Relaxed structures from a DFT study of interstitial H in amorphous Ga2O3

They can include metastable forms and reference structures, such as a clean host or a free molecule. Learned potentials proposed many of the starting structures, and made any amorphous part.

A periodic cell (Ga72HO108, charge -1), relaxed in HSE06:
181
Lattice="12.8758 0 0 0 12.8758 0 0 0 12.8758" pbc="T T T"
O 0.054 3.193 0.047
O 12.769 6.258 0.033
O 1.687 0.867 0.089
Ga 1.131 7.69 0.1
O 3.019 3.532 0.17
O 2.599 8.943 0.194
Ga 11.163 9.551 0.245
O 1.266 11.161 0.294
Ga 11.316 2.362 0.779
Ga 1.541 2.508 0.847
O 2.594 6.511 0.804
O 8.228 6.733 0.769
Ga 3.889 7.834 0.788
Ga 4.801 3.153 0.925
O 12.031 0.577 1.011
O 12.777 8.909 0.994
O 8.218 12.113 0.958
Ga 6.87 10.813 1.076
O 4.543 1.298 1.226
O 6.365 4.14 1.17
O 10.736 4.349 1.172
O 9.473 2.107 1.444
Ga 6.631 7.649 1.407
Ga 12.17 5.436 1.496
H 8.701 6.232 1.451
O 7.572 9.203 1.597
O 10.426 9.384 1.947
Ga 1.217 10.355 1.962
Ga 2.636 5.197 2.11
Ga 8.761 0.557 2.169
O 4.861 8.586 2.189
O 5.542 11.439 2.197
O 3.836 3.788 2.52
O 0.791 4.859 2.457
Ga 5.43 0.374 2.581
O 11.373 6.737 2.564
O 1.549 2.359 2.705
O 11.675 2.466 2.667
Ga 11.939 8.473 2.73
O 2.724 10.931 2.736
Ga 11.966 0.143 2.809
O 7.093 1.131 2.839
Ga 6.969 4.761 2.752
O 6.302 6.488 2.824
O 8.814 4.878 2.936
Ga 9.943 3.284 3.03
Ga 8.886 9.361 2.954
O 0.93 8.732 3.135
O 12.796 11.309 3.062
Ga 4.299 10.286 3.176
O 10.148 12.783 3.233
O 3.307 6.36 3.416
Ga 0.119 3.388 3.525
Ga 3.144 2.46 3.749
O 8.892 7.62 3.742
Ga 10.089 6.071 3.759
O 8.105 10.731 3.789
O 4.317 0.97 3.942
Ga 4.933 7.336 3.857
O 6.432 3.724 4.132
O 11.087 4.458 4.138
O 9.144 2.15 4.353
O 11.367 9.174 4.431
O 12.262 0.851 4.518
O 3.794 8.799 4.513
Ga 7.279 2.043 4.572
Ga 2.005 8.432 4.559
O 6.209 8.375 4.805
Ga 12.631 10.497 4.757
O 4.654 11.168 4.888
Ga 10.32 0.672 4.988
Ga 3.168 5.625 5.132
O 2.174 1.439 5.165
O 3.087 3.819 5.19
Ga 7.712 7.442 5.194
O 0.402 3.895 5.282
O 6.842 0.331 5.38
Ga 7.737 11.524 5.358
Ga 3.624 12.76 5.371
O 4.957 6.018 5.483
O 10.794 6.561 5.452
O 1.869 6.888 5.561
O 1.126 9.604 5.692
Ga 10.518 8.329 5.849
Ga 5.217 9.644 5.847
Ga 0.563 0.291 5.883
Ga 6.175 4.543 5.865
Ga 11.852 5.02 5.877
O 7.734 5.685 5.9
O 12.08 11.694 6.026
O 9.305 12.224 6.029
O 2.061 12.023 6.088
Ga 1.696 2.908 6.187
O 6.603 2.76 6.341
O 8.735 8.503 6.295
O 6.807 10.428 6.578
O 10.581 1.379 6.684
O 4.463 0.48 7.011
Ga 6.212 1.057 6.99
O 0.417 1.704 7.164
Ga 1.831 10.434 7.237
O 12.838 6.034 7.285
O 4.596 8.655 7.311
O 11.203 9.208 7.288
O 11.137 4.211 7.415
Ga 1.417 7.117 7.376
Ga 9.42 0.298 7.671
Ga 8.258 5.954 7.741
Ga 11.602 10.976 7.744
O 5.21 4.965 7.815
O 3.013 6.28 7.839
Ga 5.021 6.905 7.825
O 6.923 7.29 7.841
Ga 7.53 9.126 7.766
Ga 11.422 2.459 7.883
O 2.346 3.255 7.884
O 7.69 0.84 8.093
O 3.436 10.778 8.159
O 0.491 11.348 8.167
O 9.869 6.587 8.287
O 1.37 8.726 8.251
Ga 3.377 4.625 8.43
O 7.717 4.399 8.566
Ga 11.54 5.698 8.612
Ga 3.791 12.55 8.556
O 10.456 12.067 8.716
O 9.78 2.104 8.921
Ga 7.897 2.572 8.884
Ga 10.487 8.497 8.889
Ga 1.296 2.077 8.966
O 8.851 9.212 9.054
Ga 4.58 9.4 9.11
O 2.178 0.433 9.175
O 5.94 2.478 9.205
O 6.421 9.856 9.238
O 12.382 2.343 9.467
Ga 5.945 4.334 9.481
O 11.844 7.446 9.502
O 4.868 7.472 9.679
O 11.616 10.015 9.71
O 5.143 12.596 9.74
Ga 0.957 12.048 9.774
Ga 0.396 9.041 9.854
O 4.057 4.402 10.095
O 12.269 5.076 10.248
O 1.589 3.114 10.532
O 1.485 10.478 10.54
Ga 7.72 9.678 10.574
Ga 10.774 11.561 10.649
Ga 9.743 1.921 10.742
Ga 5.715 1.453 10.775
O 7.999 2.514 10.792
O 4.159 9.973 10.793
O 12.544 12.722 10.832
Ga 12.651 3.443 11.021
O 6.561 5.288 10.951
Ga 5.98 7.03 11.059
O 8.98 10.87 11.125
O 3.847 1.466 11.207
Ga 3.265 3.215 11.236
O 0.673 7.854 11.215
O 7.632 7.92 11.217
Ga 5.314 11.45 11.223
Ga 11.914 6.689 11.275
O 9.837 0.282 11.42
O 10.114 5.84 11.557
O 6.586 0.113 11.713
O 10.783 2.977 11.793
O 5.656 2.944 12.043
O 10.601 8.269 11.972
Ga 2.666 10.429 11.964
Ga 8.279 12.355 11.975
Ga 9.1 7.254 12.061
O 6.588 10.421 12.145
Ga 7.236 3.921 12.239
O 11.391 11.158 12.424
Ga 9.585 4.354 12.541
O 3.931 11.731 12.489
Ga 0.019 12.39 12.642
Ga 3.449 0.547 12.771
O 5.452 7.317 12.838
